Relaxed structures from a DFT study of an adatom of Hf on free-standing monolayer 1T-PtSe2

They can include metastable forms and reference structures, such as a clean host or a free molecule. Learned potentials proposed many of the starting structures, and made any amorphous part.

A slab (HfPt25Se50, charge -1, net moment 1 μB), relaxed in r2SCAN+rVV10:
76
Lattice="18.4222 0 0 -9.2111 15.9541 0 0 0 19" pbc="T T F"
Se 2.113 1.197 7.327
Se 12.683 1.165 7.33
Se 7.359 4.294 7.447
Se 10.947 4.34 7.384
Se 5.575 1.056 7.485
Se 9.188 1.05 7.475
Se -0.007 4.231 7.535
Se 14.786 4.203 7.541
Se 3.7 4.288 7.484
Se -1.827 7.432 7.523
Se 12.914 7.44 7.508
Se 1.847 7.451 7.534
Se 5.535 7.479 7.514
Se 9.194 7.487 7.497
Se -3.674 10.622 7.529
Se 0.015 10.624 7.542
Se -1.828 13.82 7.529
Se 16.591 1.037 7.577
Se 3.702 10.663 7.62
Se 11.05 10.654 7.6
Se -5.546 13.803 7.557
Se 1.887 13.796 7.571
Se 7.371 10.779 7.712
Se 5.636 13.803 7.836
Se 9.117 13.785 7.82
Pt 12.831 3.208 8.73
Pt 0.136 0.034 8.811
Pt 3.735 0.006 8.823
Pt 7.382 0 8.838
Pt 11.03 0.007 8.82
Pt 14.64 0.05 8.847
Pt 1.915 3.206 8.803
Pt 5.542 3.2 8.787
Pt 9.205 3.205 8.761
Pt 3.697 6.386 8.838
Pt 7.373 6.393 8.821
Pt 11.047 6.386 8.799
Pt 14.746 6.356 8.834
Pt -1.815 3.183 8.918
Pt 0.009 6.368 8.853
Pt -5.509 9.556 8.862
Pt -1.834 9.557 8.855
Pt 1.843 9.566 8.887
Pt 5.524 9.576 8.929
Pt 9.228 9.574 8.918
Pt -3.67 12.752 8.855
Pt 0.007 12.754 8.865
Pt -7.349 12.748 8.967
Pt 3.688 12.76 8.988
Pt 7.38 12.711 9.291
Se 3.736 2.128 10.132
Se 7.383 2.145 10.116
Se 11.029 2.156 10.081
Se 5.542 5.311 10.139
Se 9.215 5.312 10.114
Se 12.877 5.284 10.111
Se -1.837 5.325 10.184
Se 1.863 5.313 10.174
Se -3.674 8.481 10.168
Se -0.002 8.488 10.185
Se 3.681 8.48 10.205
Se 7.38 8.478 10.213
Se 11.08 8.47 10.181
Se -5.47 11.672 10.211
Se -1.836 11.687 10.178
Se 1.804 11.683 10.231
Se -7.307 14.947 10.186
Se -3.666 14.874 10.188
Se 0.003 14.881 10.193
Se 3.644 14.965 10.202
Se 0.043 2.144 10.286
Hf 16.611 0.054 10.422
Se 14.882 2.105 10.421
Se 5.431 11.595 10.393
Se 9.337 11.594 10.384
Se 7.365 13.902 11.673

A slab (HfPt25Se50, charge -1, net moment 1 μB), relaxed in rev-vdW-DF2:
76
Lattice="18.5935 0 0 -9.2967 16.1024 0 0 0 19" pbc="T T F"
Se 12.724 1.221 7.849
Se 7.398 4.335 7.839
Se 0.291 4.458 7.787
Se 5.56 1.087 7.88
Se 9.246 1.064 7.888
Se 3.69 4.286 7.904
Se 11.202 4.29 7.943
Se 9.31 7.514 7.895
Se 13.025 7.479 7.948
Se 1.869 7.557 7.907
Se 5.605 7.576 7.886
Se -3.713 10.708 7.925
Se 0.012 10.729 7.925
Se 3.753 10.757 7.948
Se -1.871 13.943 7.908
Se -1.862 7.485 7.958
Se 11.174 10.722 7.953
Se 7.441 10.832 8.021
Se 9.31 13.824 8.025
Se -5.584 13.937 7.951
Se 1.868 13.952 7.962
Se 1.791 1.073 8.057
Se 14.903 4.174 8.162
Se 5.658 14.047 8.186
Se 16.724 1.057 8.295
Pt 5.571 3.236 9.206
Pt 9.248 3.23 9.178
Pt 3.739 6.471 9.196
Pt 7.436 6.457 9.209
Pt -1.897 16.099 9.222
Pt 1.91 3.256 9.309
Pt 11.151 6.435 9.262
Pt 14.879 6.429 9.318
Pt 0.035 6.471 9.269
Pt -5.559 9.631 9.266
Pt 9.314 9.649 9.262
Pt -1.85 9.651 9.255
Pt 1.876 9.683 9.257
Pt 5.593 9.684 9.288
Pt -7.394 12.838 9.329
Pt -3.708 12.861 9.251
Pt -0.013 12.874 9.251
Pt 3.707 12.88 9.327
Pt -5.552 16.093 9.268
Pt 1.774 16.098 9.286
Pt 12.925 3.212 9.407
Pt 14.623 0.016 9.482
Pt -1.765 3.333 9.455
Pt 7.488 12.881 9.484
Pt -9.162 16.007 9.512
Se 7.419 2.152 10.523
Se 5.582 5.383 10.527
Se 9.265 5.355 10.539
Se 3.775 2.133 10.604
Se 10.985 2.147 10.598
Se 1.923 5.43 10.571
Se -1.806 5.46 10.648
Se -3.698 8.594 10.6
Se 0.014 8.617 10.601
Se 3.728 8.586 10.565
Se 7.455 8.574 10.584
Se 11.164 8.576 10.589
Se -5.521 11.764 10.615
Se -1.857 11.796 10.574
Se 1.826 11.814 10.609
Se -3.707 15.002 10.583
Se -0.08 15.006 10.596
Se 12.993 5.406 10.667
Se 9.379 11.719 10.685
Se 5.547 11.796 10.694
Se -7.281 14.956 10.688
Se 3.537 14.983 10.683
Hf 16.562 1.082 10.871
Se 0.107 2.602 11.013
Se 14.1 1.843 11.205
Se 8.068 14.69 11.213
